Relaxed structures: P-62m TaN(10-10) on I4/m Ba2CaWO6(101)

4 cells of TaN(10-10) on 2 of Ba2CaWO6(101), with [1-21-3] along [1-1-1]; the film is strained by +2.0% and −1.2% in the plane and +0.0% along its normal. The learned potential PET-MAD placed the film on the substrate, for up to three pairs of terminations. DFT then relaxed up to 6 Å on each side of the interface, with the rest of the substrate held and the rest of the film rigid, and the same atoms of each slab alone.

The interface (16 Ba, 8 Ca, 36 N, 48 O, 36 Ta and 8 W atoms), relaxed in r2SCAN+rVV10:
152
Lattice="2.9624 5.1322 0 -8.8871 5.1322 0 0 0 46.08" pbc="T T F"
Ca -2.919 1.754 7.042
O -1.496 3.023 7.966
O 1.183 2.422 8.126
O 0.345 5.072 8.079
O -1.655 7.59 8.091
O -5.774 4.977 8.195
Ba -8.71 5.051 8.194
Ba -3.119 5.246 8.311
O -4.398 7.852 8.257
W 0.031 3.427 9.127
W -5.933 3.435 9.187
O -0.244 1.865 10.248
O -4.449 4.07 10.329
O 1.444 4.055 10.283
O -1.266 4.375 10.281
O -7.19 4.331 10.376
Ba -5.905 6.843 10.355
O -3.021 6.987 10.378
Ba -0.035 6.853 10.517
Ca -0.007 0.009 11.647
Ca -2.955 5.131 11.667
Ba -5.925 3.426 12.855
Ba 0 3.426 12.855
O -4.605 6.041 12.924
O 1.32 6.041 12.924
O -2.962 3.284 12.955
O -7.321 6.085 12.986
O -1.396 6.085 12.986
O -5.925 8.416 12.955
W -2.962 1.715 14.064
W -5.925 6.847 14.064
O -1.566 2.477 15.142
O -4.529 7.609 15.142
O -4.282 2.521 15.204
O -5.925 5.278 15.173
O 0 5.278 15.173
O -7.245 7.653 15.204
Ba 0 0.004 15.274
Ba -2.962 5.136 15.274
Ca -5.925 3.425 16.483
Ca 0 3.425 16.483
Ba -2.962 1.714 17.693
Ba -5.925 6.846 17.693
O 0 1.571 17.793
O -1.643 4.329 17.762
O -4.359 4.373 17.825
O 1.566 4.373 17.825
O -2.962 6.704 17.793
O -4.605 9.461 17.762
W 0 0.002 18.902
W -2.962 5.135 18.902
O -1.32 0.808 20.042
O -2.962 3.566 20.011
O -7.491 5.896 19.98
O -4.282 5.941 20.042
O -1.566 5.896 19.98
O -5.925 8.698 20.011
Ba -5.925 3.424 20.112
Ba 0 3.424 20.112
Ca -2.98 1.727 21.368
Ca -5.932 6.854 21.35
Ba -2.891 5.111 22.31
O -1.998 7.506 22.347
Ba -8.834 5.223 22.507
O 1.243 2.554 22.627
O -6.021 4.955 22.642
O -0.172 5.002 22.644
O -1.389 2.644 22.848
O -4.476 7.8 22.884
W -5.885 3.408 23.698
W 0.085 3.514 23.81
O -4.135 3.806 24.165
O 1.554 4.361 24.513
Ba -2.615 1.674 24.974
Ba -5.864 7.277 24.998
O 0.175 2.097 25.228
O -6.884 4.342 25.183
O -2.86 7.109 25.235
O -1.186 4.355 25.264
Ca -3.486 4.963 25.741
Ta 0.49 2.055 27.218
Ta -6.858 4.638 27.179
N -3.666 3.105 27.27
Ta -0.908 4.62 27.278
N -5.168 5.634 27.27
N 0.746 5.623 27.325
Ta -2.413 7.289 27.255
N -6.715 8.164 27.32
Ta -2.49 2.047 28.709
Ta -3.962 4.628 28.749
Ta 1.937 4.599 28.692
Ta -5.471 7.181 28.695
N -4.831 9.252 28.947
N -0.389 1.54 28.986
N -1.859 4.122 29.008
N -3.343 6.709 28.979
N -4.097 2.834 29.977
N -5.583 5.404 29.972
N 0.348 5.396 29.988
N -7.064 7.96 29.984
Ta -0.26 3.335 30.236
Ta -7.67 5.899 30.221
Ta -1.736 5.91 30.233
Ta -3.23 8.473 30.218
N 0.006 1.777 31.73
Ta -3.226 3.336 31.732
N -7.402 4.346 31.724
N -1.476 4.348 31.734
Ta -4.71 5.904 31.73
Ta 1.218 5.899 31.733
N -2.96 6.919 31.728
Ta -6.189 8.465 31.73
Ta -0.267 3.335 33.219
Ta -7.673 5.901 33.219
Ta -1.748 5.901 33.219
Ta -3.229 8.467 33.219
N -4.1 2.833 33.492
N -5.581 5.399 33.492
N 0.344 5.399 33.492
N -7.062 7.965 33.492
N -0.397 1.55 34.447
N -1.878 4.116 34.447
N -3.359 6.682 34.447
N -4.84 9.248 34.447
Ta -2.49 2.052 34.73
Ta -3.972 4.618 34.73
Ta 1.953 4.618 34.73
Ta -5.453 7.184 34.73
Ta 0.466 2.049 36.208
N -3.701 3.066 36.241
Ta -6.94 4.615 36.208
Ta -1.015 4.615 36.208
N -5.182 5.632 36.241
N 0.743 5.632 36.241
Ta -2.496 7.181 36.208
N -6.663 8.198 36.241
Ta -2.444 2.081 37.733
Ta -3.925 4.647 37.733
Ta 2 4.647 37.733
Ta -5.406 7.213 37.733
N -0.348 1.58 38.078
N -1.83 4.146 38.078
N -3.311 6.712 38.078
N -4.792 9.278 38.078
N -4.016 2.886 39.026
Ta -0.068 3.45 38.985
N -5.497 5.452 39.026
N 0.428 5.452 39.026
Ta -7.474 6.016 38.985
Ta -1.549 6.016 38.985
N -6.978 8.018 39.026
Ta -3.031 8.582 38.985

The slab of I4/m Ba2CaWO6(101) alone (16 Ba, 8 Ca, 48 O and 8 W atoms), relaxed in r2SCAN+rVV10:
80
Lattice="2.9624 5.1322 0 -8.8871 5.1322 0 0 0 32" pbc="T T F"
Ca -2.919 1.754 6.559
O -1.496 3.023 7.484
O 1.183 2.422 7.644
O 0.345 5.072 7.596
O -1.655 7.59 7.608
O -5.774 4.977 7.712
Ba -8.71 5.051 7.711
Ba -3.119 5.246 7.828
O -4.398 7.852 7.774
W 0.031 3.427 8.644
W -5.933 3.435 8.704
O -0.244 1.865 9.765
O -4.449 4.07 9.846
O 1.444 4.055 9.8
O -1.266 4.375 9.799
O -7.19 4.331 9.893
Ba -5.905 6.843 9.872
O -3.021 6.987 9.895
Ba -0.035 6.853 10.034
Ca -0.007 0.009 11.164
Ca -2.955 5.131 11.184
Ba -5.925 3.426 12.372
Ba 0 3.426 12.372
O -4.605 6.041 12.441
O 1.32 6.041 12.441
O -2.962 3.284 12.472
O -7.321 6.085 12.504
O -1.396 6.085 12.504
O -5.925 8.416 12.472
W -2.962 1.715 13.581
W -5.925 6.847 13.581
O -4.282 2.521 14.721
O -1.566 2.477 14.659
O -5.925 5.278 14.69
O 0 5.278 14.69
O -4.529 7.609 14.659
O -7.245 7.653 14.721
Ba 0 0.004 14.791
Ba -2.962 5.136 14.791
Ca -5.925 3.425 16
Ca 0 3.425 16
Ba -2.962 1.714 17.21
Ba -5.925 6.846 17.21
O 0 1.571 17.31
O -1.643 4.329 17.279
O -4.359 4.373 17.342
O 1.566 4.373 17.342
O -2.962 6.704 17.31
O -4.605 9.461 17.279
W 0 0.002 18.419
W -2.962 5.135 18.419
O -2.962 3.566 19.528
O -7.491 5.896 19.497
O -1.566 5.896 19.497
O -5.925 8.698 19.528
O -1.32 0.808 19.559
Ba -5.925 3.424 19.629
Ba 0 3.424 19.629
O -4.282 5.941 19.559
Ca -2.97 1.718 20.816
Ca -5.917 6.839 20.832
Ba -2.925 5.127 21.968
O 1.27 2.522 22.107
O 0.053 4.994 22.102
Ba 2.942 5.134 22.113
O -1.473 2.775 22.154
O -5.685 4.986 22.238
O -1.693 7.613 22.205
O -4.403 7.929 22.194
W 0.011 3.415 23.302
W -2.997 8.555 23.357
O 1.435 4.135 24.234
Ba 0.154 6.744 24.159
O -0.149 1.873 24.294
Ba -6.095 6.921 24.265
O -7.116 4.42 24.363
O -1.314 4.391 24.393
O -3.308 6.905 24.397
O -4.43 3.839 24.518
Ca -3.006 5.098 25.442

The strained slab of P-62m TaN(10-10) alone (36 N and 36 Ta atoms), relaxed in r2SCAN+rVV10:
72
Lattice="2.9624 5.1322 0 -8.8871 5.1322 0 0 0 25.6" pbc="T T F"
Ta 0.548 2.092 6.956
N -3.725 3.047 7.021
Ta -6.858 4.658 6.956
Ta -0.933 4.658 6.956
N -5.206 5.614 7.021
N 0.719 5.614 7.021
Ta -2.414 7.224 6.956
N -6.687 8.18 7.021
Ta -2.506 2.041 8.388
Ta -3.988 4.607 8.388
Ta 1.937 4.607 8.388
Ta -5.469 7.173 8.388
N -0.359 1.571 8.661
N -1.84 4.137 8.661
N -3.321 6.703 8.661
N -4.802 9.269 8.661
N -4.084 2.841 9.691
N -5.565 5.407 9.691
N 0.359 5.407 9.691
N -7.047 7.973 9.691
Ta -0.248 3.345 9.925
Ta -7.654 5.911 9.925
Ta -1.729 5.911 9.925
Ta -3.211 8.477 9.925
N 0.014 1.786 11.424
Ta -3.217 3.341 11.434
N -7.392 4.353 11.424
N -1.467 4.353 11.424
Ta -4.699 5.907 11.434
Ta 1.226 5.907 11.434
N -2.949 6.919 11.424
Ta -6.18 8.473 11.434
Ta -0.258 3.34 12.918
Ta -7.664 5.906 12.918
Ta -1.74 5.906 12.918
Ta -3.221 8.472 12.918
N -4.091 2.838 13.191
N -5.573 5.404 13.191
N 0.352 5.404 13.191
N -7.054 7.97 13.191
N -0.388 1.555 14.146
N -1.869 4.121 14.146
N -3.351 6.687 14.146
N -4.832 9.253 14.146
Ta -2.482 2.057 14.429
Ta -3.963 4.623 14.429
Ta 1.961 4.623 14.429
Ta -5.445 7.189 14.429
Ta 0.474 2.053 15.907
N -3.692 3.071 15.94
Ta -6.932 4.62 15.907
Ta -1.007 4.62 15.907
N -5.174 5.637 15.94
N 0.751 5.637 15.94
Ta -2.488 7.186 15.907
N -6.655 8.203 15.94
Ta -2.435 2.086 17.432
Ta -3.916 4.652 17.432
Ta 2.008 4.652 17.432
Ta -5.398 7.218 17.432
N -0.34 1.585 17.777
N -1.821 4.151 17.777
N -3.302 6.717 17.777
N -4.784 9.283 17.777
N -4.007 2.891 18.725
Ta -0.06 3.455 18.684
N -5.489 5.457 18.725
N 0.436 5.457 18.725
Ta -7.466 6.021 18.684
Ta -1.541 6.021 18.684
N -6.97 8.023 18.725
Ta -3.022 8.587 18.684

The interface (16 Ba, 8 Ca, 36 N, 48 O, 36 Ta and 8 W atoms), relaxed in r2SCAN+rVV10:
152
Lattice="2.9624 5.1322 0 -8.8871 5.1322 0 0 0 46.08" pbc="T T F"
Ca -2.919 1.754 6.974
O -1.496 3.023 7.898
O 0.345 5.072 8.011
O -1.655 7.59 8.023
O 1.183 2.422 8.059
O -5.774 4.977 8.127
Ba -8.71 5.051 8.126
Ba -3.119 5.246 8.243
O -4.398 7.852 8.189
W -5.933 3.435 9.119
W 0.031 3.427 9.059
O -0.244 1.865 10.18
O 1.444 4.055 10.215
O -1.266 4.375 10.214
O -4.449 4.07 10.261
O -7.19 4.331 10.309
Ba -5.905 6.843 10.287
O -3.021 6.987 10.31
Ba -0.035 6.853 10.449
Ca -0.007 0.009 11.579
Ca -2.955 5.131 11.599
Ba -5.925 3.426 12.787
Ba 0 3.426 12.787
O -2.962 3.284 12.887
O -4.605 6.041 12.856
O 1.32 6.041 12.856
O -7.321 6.085 12.919
O -1.396 6.085 12.919
O -5.925 8.416 12.887
W -2.962 1.715 13.996
W -5.925 6.847 13.996
O -4.282 2.521 15.136
O -1.566 2.477 15.074
O -5.925 5.278 15.105
O 0 5.278 15.105
O -4.529 7.609 15.074
O -7.245 7.653 15.136
Ba 0 0.004 15.206
Ba -2.962 5.136 15.206
Ca -5.925 3.425 16.415
Ca 0 3.425 16.415
Ba -2.962 1.714 17.625
Ba -5.925 6.846 17.625
O 0 1.571 17.725
O -1.643 4.329 17.694
O -2.962 6.704 17.725
O -4.605 9.461 17.694
O -4.359 4.373 17.757
O 1.566 4.373 17.757
W 0 0.002 18.834
W -2.962 5.135 18.834
O -2.962 3.566 19.943
O -7.491 5.896 19.912
O -1.566 5.896 19.912
O -5.925 8.698 19.943
O -1.32 0.808 19.975
Ba -5.925 3.424 20.044
Ba 0 3.424 20.044
O -4.282 5.941 19.975
Ca -5.931 6.859 21.268
Ca -0.022 6.852 21.275
Ba -2.917 5.097 22.275
O -1.984 7.52 22.297
Ba -8.841 5.204 22.4
O 1.228 2.518 22.543
O -0.159 4.997 22.544
O -5.939 4.989 22.632
O -1.413 2.646 22.761
O -4.485 7.878 22.78
W -5.866 3.403 23.641
W 0.049 3.505 23.723
O -4.118 3.735 24.218
O 1.558 4.311 24.44
Ba -2.608 1.572 24.842
Ba -5.939 7.236 24.81
O 0.148 2.054 25.185
O -1.167 4.345 25.18
O -6.869 4.423 25.152
O -2.976 7.099 25.154
Ca -3.472 4.927 25.78
Ta -6.968 4.602 27.117
Ta 0.403 2.05 27.152
Ta -0.994 4.576 27.229
Ta -2.511 7.218 27.197
N -6.448 6.627 27.341
N 0.998 4.036 27.373
N -4.937 4.086 27.36
N -0.486 6.65 27.361
N -8.649 5.341 28.227
N -2.73 5.356 28.224
N -1.234 2.764 28.296
N -4.207 7.936 28.255
Ta -3.305 3.288 28.614
Ta -4.817 5.871 28.6
Ta 1.126 5.851 28.612
Ta -6.287 8.427 28.583
Ta -7.771 5.853 30.04
Ta -1.852 5.856 30.038
Ta -3.328 8.431 30.046
Ta -0.354 3.28 30.064
N -4.535 4.31 30.081
N 1.398 4.299 30.084
N -6.027 6.877 30.078
N -0.094 6.854 30.091
Ta -3.317 3.295 31.572
Ta -4.798 5.863 31.569
Ta 1.129 5.859 31.576
Ta -6.277 8.428 31.572
N -1.225 2.792 31.837
N -8.625 5.359 31.827
N -2.702 5.362 31.825
N -4.184 7.926 31.828
N -4.929 4.075 32.791
N 0.996 4.075 32.791
N -6.41 6.641 32.791
N -0.486 6.641 32.791
Ta 0.385 2.011 33.064
Ta -7.021 4.577 33.064
Ta -1.096 4.577 33.064
Ta -2.577 7.143 33.064
Ta -2.573 2.016 34.555
N -0.834 3.021 34.576
Ta -4.054 4.582 34.555
Ta 1.87 4.582 34.555
N -8.24 5.587 34.576
N -2.315 5.587 34.576
Ta -5.535 7.148 34.555
N -3.797 8.153 34.576
Ta 0.398 2.022 36.067
Ta -7.008 4.588 36.067
Ta -1.083 4.588 36.067
Ta -2.565 7.154 36.067
N -4.91 4.09 36.297
N 1.015 4.09 36.297
N -6.391 6.656 36.297
N -0.466 6.656 36.297
N -1.181 2.822 37.377
N -8.587 5.388 37.377
N -2.662 5.388 37.377
N -4.143 7.954 37.377
Ta -3.354 3.278 37.607
Ta -4.835 5.844 37.607
Ta 1.09 5.844 37.607
Ta -6.316 8.41 37.607
N -4.639 4.245 38.952
N 1.286 4.245 38.952
N -6.12 6.811 38.952
N -0.195 6.811 38.952
Ta -0.342 3.31 39.107
Ta -7.748 5.876 39.107
Ta -1.824 5.876 39.107
Ta -3.305 8.442 39.107

The strained slab of P-62m TaN(10-10) alone (36 N and 36 Ta atoms), relaxed in r2SCAN+rVV10:
72
Lattice="2.9624 5.1322 0 -8.8871 5.1322 0 0 0 25.6" pbc="T T F"
Ta 0.485 2.064 6.879
Ta -6.92 4.63 6.879
Ta -0.996 4.63 6.879
Ta -2.477 7.196 6.879
N -4.944 4.059 6.986
N 0.981 4.059 6.986
N -6.425 6.625 6.986
N -0.5 6.625 6.986
N -1.253 2.77 7.849
N -8.659 5.336 7.849
N -2.735 5.336 7.849
N -4.216 7.902 7.849
Ta -3.314 3.289 8.215
Ta -4.796 5.856 8.215
Ta 1.129 5.856 8.215
Ta -6.277 8.422 8.215
Ta -0.374 3.277 9.671
N -4.545 4.291 9.701
N 1.38 4.291 9.701
Ta -7.78 5.843 9.671
Ta -1.855 5.843 9.671
N -6.026 6.857 9.701
N -0.102 6.857 9.701
Ta -3.337 8.409 9.671
Ta -3.323 3.287 11.195
Ta -4.804 5.853 11.195
Ta 1.121 5.853 11.195
Ta -6.285 8.419 11.195
N -1.23 2.785 11.448
N -8.636 5.351 11.448
N -2.711 5.351 11.448
N -4.192 7.917 11.448
N -4.936 4.066 12.412
N 0.989 4.066 12.412
N -6.417 6.633 12.412
N -0.492 6.633 12.412
Ta 0.379 2.003 12.685
Ta -7.027 4.569 12.685
Ta -1.102 4.569 12.685
Ta -2.583 7.135 12.685
Ta -2.579 2.008 14.175
N -0.841 3.012 14.197
Ta -4.061 4.574 14.175
Ta 1.864 4.574 14.175
N -8.247 5.579 14.197
N -2.322 5.579 14.197
Ta -5.542 7.14 14.175
N -3.803 8.145 14.197
Ta 0.391 2.013 15.688
Ta -7.015 4.58 15.688
Ta -1.09 4.58 15.688
Ta -2.571 7.146 15.688
N -4.916 4.082 15.918
N 1.009 4.082 15.918
N -6.397 6.648 15.918
N -0.472 6.648 15.918
N -1.187 2.814 16.998
N -8.593 5.38 16.998
N -2.668 5.38 16.998
N -4.15 7.946 16.998
Ta -3.36 3.27 17.228
Ta -4.841 5.836 17.228
Ta 1.083 5.836 17.228
Ta -6.322 8.402 17.228
N -4.645 4.237 18.573
N 1.28 4.237 18.573
N -6.126 6.803 18.573
N -0.202 6.803 18.573
Ta -0.349 3.302 18.728
Ta -7.755 5.868 18.728
Ta -1.83 5.868 18.728
Ta -3.311 8.434 18.728

The interface (16 Ba, 8 Ca, 36 N, 48 O, 36 Ta and 8 W atoms), relaxed in r2SCAN+rVV10:
152
Lattice="2.9624 5.1322 0 -8.8871 5.1322 0 0 0 46.08" pbc="T T F"
Ca -2.919 1.754 6.765
O -1.496 3.023 7.689
O 1.183 2.422 7.849
O 0.345 5.072 7.802
O -1.655 7.59 7.814
O -5.774 4.977 7.918
Ba -8.71 5.051 7.917
Ba -3.119 5.246 8.034
O -4.398 7.852 7.979
W 0.031 3.427 8.849
W -5.933 3.435 8.909
O -0.244 1.865 9.97
O 1.444 4.055 10.005
O -1.266 4.375 10.004
O -4.449 4.07 10.052
O -7.19 4.331 10.099
Ba -5.905 6.843 10.077
O -3.021 6.987 10.101
Ba -0.035 6.853 10.24
Ca -0.007 0.009 11.37
Ca -2.955 5.131 11.389
Ba -5.925 3.426 12.577
Ba 0 3.426 12.577
O -4.605 6.041 12.647
O 1.32 6.041 12.647
O -2.962 3.284 12.678
O -7.321 6.085 12.709
O -1.396 6.085 12.709
O -5.925 8.416 12.678
W -2.962 1.715 13.787
W -5.925 6.847 13.787
O -4.282 2.521 14.927
O -1.566 2.477 14.865
O -5.925 5.278 14.896
O 0 5.278 14.896
O -4.529 7.609 14.865
O -7.245 7.653 14.927
Ba 0 0.004 14.996
Ba -2.962 5.136 14.996
Ca -5.925 3.425 16.206
Ca 0 3.425 16.206
Ba -2.962 1.714 17.415
Ba -5.925 6.846 17.415
O 0 1.571 17.516
O -1.643 4.329 17.485
O -4.359 4.373 17.547
O 1.566 4.373 17.547
O -2.962 6.704 17.516
O -4.605 9.461 17.485
W 0 0.002 18.625
W -2.962 5.135 18.625
O -2.962 3.566 19.734
O -7.491 5.896 19.703
O -1.566 5.896 19.703
O -5.925 8.698 19.734
O -1.32 0.808 19.765
Ba -5.925 3.424 19.834
Ba 0 3.424 19.834
O -4.282 5.941 19.765
Ca -2.938 1.717 21.075
Ca -5.939 6.808 21.073
Ba -2.845 5.156 22.053
O -6.291 4.845 22.234
Ba -8.851 5.166 22.172
O -0.141 4.968 22.339
O 1.222 2.467 22.354
O -1.68 7.63 22.389
O -1.395 2.666 22.531
O -4.314 7.653 22.533
W -5.873 3.418 23.492
W 0.077 3.474 23.547
O -4.506 4.593 23.91
O 1.581 4.313 24.161
Ba -5.903 7.104 24.483
Ba -2.566 1.525 24.56
O 0.213 2.028 24.992
O -7.024 4.255 24.975
O -1.089 4.279 24.956
O -2.701 7.181 24.955
Ca -3.21 4.921 25.484
N 1.126 4.012 26.829
N -4.864 4.098 26.841
N -6.382 6.563 26.858
N -0.385 6.642 26.912
Ta 0.591 2.11 27.003
Ta -6.773 4.596 26.968
Ta -2.27 7.209 27.136
Ta -0.799 4.677 27.182
Ta -3.882 4.613 28.544
Ta 2.019 4.57 28.513
N -8.089 5.58 28.497
Ta -5.381 7.135 28.504
N -3.634 8.18 28.53
Ta -2.387 2.057 28.557
N -0.623 3.038 28.574
N -2.116 5.629 28.628
Ta 0.554 2.014 30.04
Ta -6.868 4.586 30.026
Ta -0.921 4.596 30.085
Ta -2.412 7.165 30.071
N -4.764 4.1 30.318
N 1.179 4.084 30.317
N -6.237 6.649 30.298
N -0.303 6.67 30.334
N -1.054 2.8 31.289
N -8.463 5.367 31.276
N -2.545 5.373 31.296
N -4.029 7.941 31.281
Ta -4.635 5.875 31.543
Ta -6.111 8.438 31.541
Ta -3.148 3.312 31.554
Ta 1.3 5.876 31.55
N -2.875 1.757 33.042
Ta -0.187 3.309 33.042
N -4.356 4.323 33.042
N 1.568 4.323 33.042
Ta -7.593 5.875 33.042
Ta -1.668 5.875 33.042
N -5.838 6.889 33.042
Ta -3.149 8.441 33.042
Ta -3.14 3.314 34.554
Ta -4.621 5.88 34.554
Ta 1.303 5.88 34.554
Ta -6.103 8.446 34.554
N -1.045 2.814 34.799
N -8.451 5.38 34.799
N -2.527 5.38 34.799
N -4.008 7.947 34.799
N -4.733 4.106 35.822
N 1.192 4.106 35.822
N -6.214 6.672 35.822
N -0.29 6.672 35.822
Ta 0.56 2.032 36.026
Ta -6.846 4.598 36.026
Ta -0.921 4.598 36.026
Ta -2.402 7.164 36.026
N -0.664 3.038 37.521
N -8.07 5.604 37.521
N -2.146 5.604 37.521
N -3.627 8.17 37.521
Ta -2.403 2.03 37.626
Ta -3.884 4.596 37.626
Ta 2.04 4.596 37.626
Ta -5.366 7.162 37.626
Ta 0.727 2.131 38.887
Ta -6.679 4.697 38.887
Ta -0.754 4.697 38.887
Ta -2.235 7.263 38.887
N -4.84 4.049 39.298
N 1.085 4.049 39.298
N -6.321 6.615 39.298
N -0.396 6.615 39.298

The strained slab of P-62m TaN(10-10) alone (36 N and 36 Ta atoms), relaxed in r2SCAN+rVV10:
72
Lattice="2.9624 5.1322 0 -8.8871 5.1322 0 0 0 25.6" pbc="T T F"
N -4.986 3.953 6.478
N 0.938 3.953 6.478
N -6.468 6.519 6.478
N -0.543 6.519 6.478
Ta 0.692 2.101 6.997
Ta -6.714 4.668 6.997
Ta -0.79 4.667 6.997
Ta -2.271 7.234 6.997
Ta -2.442 2.006 8.196
Ta -3.923 4.572 8.196
Ta 2.001 4.572 8.196
Ta -5.404 7.138 8.196
N -0.706 3.007 8.393
N -8.112 5.573 8.393
N -2.187 5.573 8.393
N -3.668 8.139 8.393
Ta 0.541 2.015 9.846
Ta -6.865 4.581 9.846
Ta -0.94 4.581 9.846
Ta -2.421 7.147 9.846
N -4.73 4.104 10.028
N 1.194 4.104 10.028
N -6.212 6.67 10.028
N -0.287 6.67 10.028
N -1.065 2.799 11.058
N -8.47 5.365 11.058
N -2.546 5.365 11.058
N -4.027 7.932 11.058
Ta -3.151 3.305 11.304
Ta -4.632 5.871 11.304
Ta 1.292 5.871 11.304
Ta -6.114 8.437 11.304
N -2.875 1.754 12.805
Ta -0.187 3.307 12.805
N -4.356 4.32 12.805
N 1.569 4.32 12.805
Ta -7.592 5.873 12.805
Ta -1.668 5.873 12.805
N -5.837 6.886 12.805
Ta -3.149 8.439 12.805
Ta -3.14 3.312 14.317
Ta -4.621 5.878 14.317
Ta 1.304 5.878 14.317
Ta -6.102 8.444 14.317
N -1.045 2.812 14.562
N -8.451 5.378 14.562
N -2.526 5.378 14.562
N -4.007 7.944 14.562
N -4.733 4.103 15.585
N 1.192 4.103 15.585
N -6.214 6.669 15.585
N -0.289 6.669 15.585
Ta 0.56 2.029 15.789
Ta -6.846 4.595 15.789
Ta -0.921 4.595 15.789
Ta -2.402 7.161 15.789
N -0.664 3.035 17.284
N -8.07 5.601 17.284
N -2.145 5.601 17.284
N -3.627 8.167 17.284
Ta -2.403 2.027 17.389
Ta -3.884 4.593 17.389
Ta 2.041 4.593 17.389
Ta -5.365 7.16 17.389
Ta 0.728 2.129 18.649
Ta -6.678 4.695 18.649
Ta -0.753 4.695 18.649
Ta -2.235 7.261 18.649
N -4.839 4.046 19.061
N 1.085 4.046 19.061
N -6.32 6.612 19.061
N -0.396 6.612 19.061
